Relaxed point defects in Lu2W3O12 (R-3c)

Each is one defect in a periodic cell, named by the atoms that it adds and removes. Nearby atoms may have rearranged, and its site needn't be the most stable one. Unless it was free, the lattice is the bulk crystal's, which may come from another functional.

One interstitial Cu atom (CuLu8O48W12, charge +1), loosely relaxed in r2SCAN:
69
Lattice="-9.8636 0 0 -4.9318 -8.5421 0 -4.9318 -2.8474 16.9893" pbc="T T T"
Lu -4.954 -2.896 0.561
O -11.598 -6.142 0.722
O -9.373 -4.039 0.743
O -8.686 -7.01 0.789
O -3.771 -4.33 1.714
O -6.791 -3.168 1.728
O -4.334 -1.163 1.729
W -12.648 -5.76 2.105
W -8.512 -3.368 2.143
W -8.543 -8.14 2.156
O -13.715 -7.148 2.443
O -6.83 -8.379 2.591
O -9.261 -1.812 2.58
O -11.626 -5.409 3.523
O -8.672 -4.492 3.515
O -9.409 -7.482 3.566
Lu -14.81 -8.572 3.672
O -12.937 -8.772 4.812
Lu -9.883 -5.767 4.848
O -5.514 -6.887 4.992
O -10.696 -1.236 5.473
O -8.08 -6.095 6.075
O -10.448 -4.026 6.091
O -11.098 -7.018 6.185
W -12.03 -8.528 6.307
W -6.338 -6.22 6.41
O -5.994 -1.369 6.51
W -11.117 -2.49 6.648
O -5.657 -4.609 6.749
O -3.016 -2.636 6.753
O -13.169 -8.454 7.681
Lu -4.977 -2.797 7.748
O -6.065 -7.31 7.804
O -10.433 -2.115 8.326
O -9.234 -9.702 9.103
O -6.748 -2.984 9.07
Lu -14.737 -8.514 9.21
O -13.878 -4.132 9.226
Cu -10.669 -3.573 9.54
O -16.597 -8.8 10.314
O -13.873 -6.8 10.264
O -13.511 -9.795 10.494
W -8.495 -8.977 10.548
W -13.29 -5.142 10.541
O -11.457 -5.028 10.563
W -7.69 -2.792 10.558
O -8.888 -4.139 10.691
O -9.237 -7.385 10.857
O -8.779 -10.06 11.925
O -6.607 -2.79 11.953
Lu -9.821 -5.669 12.075
O -13.956 -4.531 12.055
O -11.123 -6.953 13.282
O -8.094 -5.981 13.352
O -10.45 -4.008 13.359
Lu -4.893 -2.862 13.362
O -10.612 -9.631 14.351
O -6.013 -4.325 14.529
O -12.941 -3.036 14.525
W -11.298 -8.027 14.711
W -7.095 -5.709 14.818
W -11.205 -3.299 14.815
O -15.347 -10.293 15.18
O -13.01 -8.19 15.151
O -16.007 -7.164 15.186
O -10.418 -7.33 16.082
O -8.159 -5.345 16.187
O -11.015 -4.405 16.185
Lu -14.796 -8.563 16.389

One interstitial Cu atom (CuLu8O48W12, charge +3), loosely relaxed in r2SCAN:
69
Lattice="-9.8636 0 0 -4.9318 -8.5421 0 -4.9318 -2.8474 16.9893" pbc="T T T"
Lu -4.95 -2.885 0.565
O -11.575 -6.123 0.713
O -8.679 -6.988 0.784
O -9.376 -4.04 0.763
O -3.748 -4.314 1.716
O -6.787 -3.167 1.727
O -4.323 -1.145 1.715
W -8.521 -8.129 2.144
W -12.62 -5.741 2.103
W -8.505 -3.362 2.158
O -13.681 -7.13 2.451
O -6.808 -8.37 2.563
O -9.247 -1.806 2.598
O -11.583 -5.403 3.516
O -8.665 -4.491 3.529
O -9.374 -7.475 3.566
Lu -14.799 -8.55 3.666
O -12.94 -8.725 4.821
Lu -9.855 -5.791 4.862
O -5.544 -6.875 4.986
O -10.647 -1.222 5.485
O -8.072 -6.035 6.117
O -10.478 -4.026 6.071
O -11.077 -7.021 6.206
W -12.029 -8.521 6.317
W -6.329 -6.216 6.428
O -6.016 -1.384 6.486
W -11.097 -2.481 6.628
O -2.99 -2.593 6.734
O -5.601 -4.637 6.822
O -13.166 -8.469 7.699
Lu -4.955 -2.76 7.717
O -6.075 -7.353 7.793
O -10.43 -2.215 8.369
O -9.232 -9.644 9.053
O -6.696 -2.943 9.11
Lu -14.727 -8.459 9.22
O -13.748 -4.018 9.259
Cu -10.579 -3.624 9.594
O -13.889 -6.729 10.232
O -16.57 -8.9 10.302
O -13.448 -9.745 10.501
W -8.484 -8.972 10.516
W -13.278 -5.099 10.563
O -11.42 -4.995 10.593
O -8.992 -4.075 10.586
W -7.677 -2.757 10.56
O -9.152 -7.347 10.841
O -8.849 -10.065 11.867
O -6.656 -2.864 11.985
Lu -9.771 -5.698 12.116
O -13.965 -4.513 12.065
O -11.099 -6.927 13.28
O -10.406 -3.978 13.319
O -8.04 -5.923 13.356
Lu -4.881 -2.831 13.392
O -10.614 -9.607 14.348
O -12.896 -3.006 14.486
O -5.978 -4.291 14.579
W -11.287 -8.003 14.715
W -7.059 -5.68 14.842
W -11.163 -3.285 14.785
O -12.999 -8.152 15.148
O -15.3 -10.288 15.172
O -15.978 -7.142 15.19
O -10.401 -7.318 16.087
O -10.975 -4.407 16.146
O -8.138 -5.346 16.207
Lu -14.773 -8.549 16.375

One interstitial Cu atom (CuLu8O48W12, atomic moments summing to 0.8 μB), loosely relaxed in r2SCAN:
69
Lattice="-9.8636 0 0 -4.9318 -8.5421 0 -4.9318 -2.8474 16.9893" pbc="T T T"
Lu -4.923 -2.877 0.598
O -11.58 -6.094 0.735
O -9.336 -4.001 0.656
O -8.709 -7 0.759
O -6.761 -3.165 1.721
O -3.78 -4.323 1.751
O -4.333 -1.134 1.764
W -12.633 -5.744 2.131
W -8.498 -3.341 2.081
W -8.542 -8.094 2.157
O -13.673 -7.149 2.437
O -6.814 -8.303 2.525
O -9.224 -1.768 2.47
O -8.698 -4.46 3.444
O -9.375 -7.392 3.558
O -11.624 -5.387 3.554
Lu -14.834 -8.606 3.67
O -12.94 -8.791 4.808
O -5.449 -6.853 4.946
Lu -9.867 -5.648 4.911
O -10.857 -1.286 5.178
O -8.023 -6.096 6.026
O -10.181 -3.896 6.114
O -11.081 -7.01 6.15
W -12.015 -8.522 6.291
W -6.282 -6.2 6.367
O -5.981 -1.358 6.517
W -11.095 -2.402 6.588
O -5.619 -4.58 6.697
O -3.026 -2.44 6.856
O -13.136 -8.436 7.678
Lu -4.928 -2.787 7.741
O -6.01 -7.283 7.765
O -10.514 -2.194 8.411
Lu -14.796 -8.67 9.101
O -6.754 -3.024 9.058
O -9.304 -9.751 9.228
O -13.937 -4.241 9.218
Cu -10.924 -3.636 9.532
O -16.634 -8.742 10.301
O -13.92 -6.903 10.26
O -13.56 -9.869 10.472
W -13.36 -5.243 10.541
W -8.503 -9 10.618
O -11.519 -5.119 10.605
W -7.672 -2.822 10.556
O -8.778 -4.221 10.794
O -9.287 -7.432 10.95
O -6.554 -2.704 11.932
O -8.67 -10.088 12.017
O -14.038 -4.605 12.049
Lu -9.845 -5.663 12.077
O -11.129 -6.956 13.328
O -8.141 -5.977 13.405
O -10.496 -4.008 13.368
Lu -4.887 -2.88 13.352
O -10.573 -9.636 14.376
O -6.03 -4.32 14.532
O -12.977 -3.087 14.587
W -11.278 -8.041 14.745
W -7.1 -5.71 14.834
W -11.227 -3.301 14.833
O -15.389 -10.277 15.162
O -12.994 -8.228 15.163
O -16.002 -7.17 15.153
O -10.412 -7.325 16.118
O -8.121 -5.355 16.238
O -10.977 -4.391 16.206
Lu -14.803 -8.558 16.382

One interstitial Cu atom (CuLu8O48W12, charge +2, atomic moments summing to 0.9 μB), loosely relaxed in r2SCAN:
69
Lattice="-9.8636 0 0 -4.9318 -8.5421 0 -4.9318 -2.8474 16.9893" pbc="T T T"
Lu -4.965 -2.897 0.568
O -11.6 -6.137 0.723
O -8.68 -7.013 0.782
O -9.373 -4.041 0.751
O -3.774 -4.323 1.711
O -6.794 -3.17 1.734
O -4.327 -1.166 1.713
W -8.538 -8.147 2.144
W -12.646 -5.747 2.105
W -8.513 -3.369 2.15
O -13.71 -7.137 2.443
O -6.827 -8.382 2.582
O -9.259 -1.81 2.584
O -11.627 -5.394 3.527
O -8.676 -4.489 3.528
Lu -14.804 -8.559 3.636
O -9.409 -7.5 3.561
O -12.953 -8.766 4.826
Lu -9.88 -5.797 4.811
O -5.533 -6.902 5.006
O -10.672 -1.247 5.485
O -8.089 -6.079 6.089
O -10.459 -4.041 6.102
O -11.111 -7.015 6.191
W -12.042 -8.524 6.311
W -6.351 -6.225 6.417
O -6.005 -1.369 6.505
W -11.102 -2.502 6.635
O -2.995 -2.641 6.746
O -5.648 -4.624 6.785
O -13.185 -8.471 7.694
Lu -4.973 -2.782 7.709
O -6.093 -7.328 7.813
O -10.443 -2.211 8.383
O -9.232 -9.696 9.079
O -6.726 -2.968 9.09
Lu -14.75 -8.476 9.203
O -13.791 -4.079 9.241
Cu -10.587 -3.621 9.618
O -16.59 -8.874 10.313
O -13.892 -6.773 10.256
O -13.469 -9.766 10.486
W -8.501 -8.984 10.534
W -13.304 -5.128 10.561
O -11.449 -4.992 10.588
O -8.997 -4.094 10.598
W -7.69 -2.772 10.552
O -9.211 -7.374 10.843
O -8.832 -10.075 11.892
O -6.65 -2.854 11.962
Lu -9.799 -5.711 12.142
O -13.994 -4.521 12.052
O -11.147 -6.94 13.273
O -8.059 -5.971 13.34
O -10.426 -3.985 13.318
Lu -4.896 -2.843 13.412
O -10.637 -9.619 14.339
O -12.922 -3.029 14.494
O -6.003 -4.314 14.552
W -11.32 -8.016 14.713
W -7.079 -5.707 14.831
W -11.183 -3.293 14.791
O -13.026 -8.179 15.149
O -15.332 -10.291 15.166
O -15.992 -7.159 15.188
O -10.431 -7.326 16.076
O -10.993 -4.41 16.148
O -8.159 -5.36 16.185
Lu -14.8 -8.566 16.407

One interstitial Cu atom (CuLu16O96W24, charge -1), loosely relaxed in r2SCAN:
137
Lattice="-9.8636 -5.6947 8.4946 0 11.3895 8.4946 -9.8636 5.6947 -8.4946" pbc="T T T"
Lu -9.868 5.711 -4.862
O -11.049 4.356 -3.563
O -10.462 7.404 -3.569
O -8.166 5.41 -3.498
O -10.535 1.735 -2.426
O -6.083 7.13 -2.416
O -12.985 8.285 -2.431
W -11.249 3.338 -2.119
W -7.113 5.721 -2.093
W -11.234 8.136 -2.143
O -10.517 9.739 -1.851
O -12.983 3.187 -1.776
O -6.097 4.286 -1.787
O -10.421 4.112 -0.746
O -8.118 6.059 -0.669
O -10.956 7.1 -0.732
Lu -14.801 2.812 -0.611
Lu -4.935 2.862 -0.628
Lu -9.827 11.408 -0.616
O -13.831 1.192 0.455
O -3.792 1.498 0.705
O -16.569 2.526 0.699
O -6.664 2.528 0.72
O -4.327 4.514 0.71
Lu -9.901 5.73 0.666
O -8.686 10.06 0.702
O -11.565 11.061 0.726
O -9.284 13.079 0.723
O -14.319 4.465 0.77
O -4.267 -1.151 1.814
O -18.599 4.273 1.827
O -8.731 4.27 1.814
O -1.797 5.405 1.836
O -11.69 5.622 1.844
O -9.158 7.428 1.836
O -13.638 12.789 1.81
O -6.734 13.982 1.794
O -14.104 -1.105 1.918
W -3.548 0.448 2.118
W -13.384 0.56 2.075
W -17.579 2.845 2.124
W -7.71 2.845 2.126
Cu -11.951 2.863 2.094
W -3.542 5.24 2.131
W -8.446 9.023 2.128
W -12.609 11.37 2.132
W -8.47 13.809 2.128
W -13.409 5.146 2.152
O -14.133 6.804 2.333
O -11.665 0.081 2.382
O -1.804 0.277 2.415
O -18.616 1.429 2.413
O -8.728 1.418 2.429
O -4.257 6.84 2.438
O -6.703 8.849 2.434
O -13.618 9.942 2.428
O -9.191 15.404 2.442
O -4.333 1.181 3.535
O -14.279 1.264 3.454
O -6.679 3.162 3.542
O -3.792 4.186 3.542
O -9.236 9.762 3.541
O -8.699 12.76 3.549
Lu -9.899 -0.038 3.582
O -16.582 3.151 3.561
Lu -14.743 8.442 3.585
Lu -4.906 8.554 3.622
O -11.595 11.698 3.559
O -13.85 4.494 3.766
O -8.107 -0.365 4.903
Lu -4.94 2.83 4.877
Lu -14.802 2.884 4.861
O -6.067 7.197 4.938
O -13.009 8.241 4.948
O -3.168 8.217 4.947
O -15.353 10.152 4.941
Lu -9.855 11.417 4.886
O -10.949 -1.402 4.987
O -10.439 1.586 4.982
O -15.838 7.129 4.97
O -5.514 10.192 4.981
O -6.095 1.403 6.037
O -12.981 2.542 6.033
O -17.892 11.044 6.03
O -10.503 -4.043 6.1
O -5.585 4.551 6.053
O -10.963 9.967 6.074
O -1.129 9.964 6.062
O -8.046 11.121 6.078
O -15.478 4.506 6.217
W -7.109 -0.036 6.333
W -16.135 10.94 6.325
W -11.225 -2.443 6.396
W -11.247 2.363 6.366
W -16.129 6.148 6.427
W -6.305 6.148 6.354
W -11.993 8.544 6.371
W -2.147 8.541 6.367
W -6.306 10.934 6.391
O -15.479 12.58 6.529
O -6.081 -1.446 6.649
O -12.976 -2.596 6.687
O -10.508 3.955 6.678
O -8.047 5.976 6.662
O -17.888 6.053 6.717
O -10.974 7.113 6.67
O -1.128 7.12 6.678
O -5.574 12.526 6.694
O -8.167 0.271 7.735
O -10.454 -1.716 7.825
O -11.047 1.337 7.805
O -15.348 6.931 7.814
O -5.512 6.881 7.768
O -13.016 8.853 7.788
O -3.181 8.864 7.778
O -6.076 9.885 7.809
O -15.853 9.957 7.783
Lu -9.853 5.673 7.859
Lu -9.864 -0.015 9.108
Lu -4.906 8.526 9.118
O -8.687 4.331 9.186
O -11.583 5.387 9.196
O -9.226 7.328 9.201
Lu -14.741 8.65 9.164
O -9.19 1.689 10.291
O -13.626 7.135 10.314
O -6.687 8.214 10.324
W -8.463 3.282 10.607
W -12.609 5.713 10.615
W -8.435 8.056 10.619
O -6.728 3.104 10.941
O -13.632 4.29 10.934
O -9.139 9.653 10.917
O -9.277 4.016 12.009
O -11.573 6.027 12.027
O -8.685 7.021 12.044
Lu -9.828 5.675 13.359
